Relaxed structures from a DFT study of a free-standing (011) film of 8 cation layers cut from polar orthorhombic (Pca21) Hf0.5Zr0.5O2; polar axis c, Hf and Zr in alternate planes, with 1 × (Cl⁻ added on the positive face and H⁺ added on the negative face) per 37 Å² cell

They can include metastable forms, forms that only their symmetry keeps from distorting, and reference structures, such as a clean host or a free molecule. Many lattices were held, and may come from another functional. Learned potentials proposed many of the starting structures, and made any amorphous part.

A film (1 Cl, 1 H, 8 Hf, 32 O and 8 Zr atoms), relaxed in r2SCAN+rVV10:
50
Lattice="5.2481 0 0 0.0182 7.1418 0 0 0 29.5" pbc="T T F"
Cl 5.17 6.627 7.024
O 4.015 1.733 9.149
O 1.32 1.824 9.227
Hf 0.103 0.184 9.264
O 3.499 4.406 9.647
Zr 5.242 3.41 9.696
O 0.83 5.303 9.672
Hf 2.745 1.684 10.773
O 3.946 6.964 10.781
Zr 2.448 5.373 10.982
O 1.291 0.178 11.12
O 1.631 3.37 11.427
O 4.441 2.711 11.463
O 3.866 5.139 12.652
Zr 5.039 7.074 12.694
O 3.192 0.981 12.947
O 1.245 5.457 12.938
Hf 0.155 3.622 13.003
O 0.619 1.578 13.563
O 3.978 3.373 14.489
Hf 2.781 5.245 14.497
Zr 2.432 1.73 14.646
O 1.386 3.66 14.746
O 4.521 6.422 14.744
O 1.905 6.889 15.313
O 3.81 1.57 16.275
Zr 5.035 3.425 16.385
Hf 0.132 7.133 16.434
O 1.178 1.838 16.547
O 3.245 4.61 16.52
O 0.609 5.149 17.058
O 3.971 6.908 18.01
Hf 2.726 1.661 18.093
Zr 2.39 5.288 18.198
O 1.335 0.052 18.328
O 4.46 2.859 18.395
O 1.82 3.319 18.849
O 3.776 5.135 19.832
Zr 5.037 6.966 19.834
O 3.249 1.025 20.06
O 1.166 5.378 20.128
Hf 0.041 3.532 20.208
O 0.609 1.537 20.599
Hf 2.669 5.14 21.584
Zr 2.336 1.68 21.677
O 3.826 3.282 21.662
O 1.376 3.583 21.937
O 4.534 6.308 21.869
O 2.027 6.939 22.405
H 0.03 6.445 22.476

A film (1 Cl, 1 H, 8 Hf, 32 O and 8 Zr atoms), relaxed in r2SCAN+rVV10:
50
Lattice="5.2481 0 0 0.0182 7.1418 0 0 0 29.5" pbc="T T F"
Cl 5.154 6.619 6.993
O 4.005 1.725 9.117
Hf 0.093 0.176 9.233
O 1.31 1.815 9.195
O 3.491 4.401 9.614
O 0.822 5.296 9.639
Zr 5.232 3.403 9.663
Hf 2.736 1.675 10.741
O 3.938 6.956 10.75
Zr 2.439 5.366 10.95
O 1.282 0.169 11.088
O 4.429 2.707 11.431
O 1.62 3.363 11.393
O 3.858 5.134 12.621
Zr 5.031 7.064 12.667
O 3.183 0.967 12.917
O 1.238 5.45 12.906
Hf 0.145 3.617 12.969
O 0.61 1.574 13.526
O 3.964 3.366 14.454
Hf 2.775 5.242 14.467
Zr 2.419 1.722 14.608
O 1.375 3.656 14.715
O 4.518 6.409 14.722
O 1.894 6.881 15.288
O 3.807 1.553 16.229
Zr 5.029 3.418 16.343
Hf 0.123 7.126 16.424
O 1.175 1.834 16.506
O 3.241 4.606 16.492
O 0.601 5.138 17.034
Hf 2.723 1.646 18.036
O 3.96 6.912 18.009
Zr 2.382 5.312 18.156
O 1.336 0.048 18.292
O 4.487 2.814 18.342
O 1.83 3.324 18.808
O 3.829 5.048 19.735
Zr 4.99 6.95 19.894
O 3.242 1.097 20.011
Hf 0.116 3.497 20.114
O 1.203 5.388 20.147
O 0.661 1.515 20.587
Hf 2.803 5.098 21.505
O 3.896 3.289 21.635
Zr 2.401 1.723 21.65
O 4.319 6.457 21.79
O 1.443 3.52 21.892
H 0.852 6.775 22.507
O 1.828 6.896 22.468
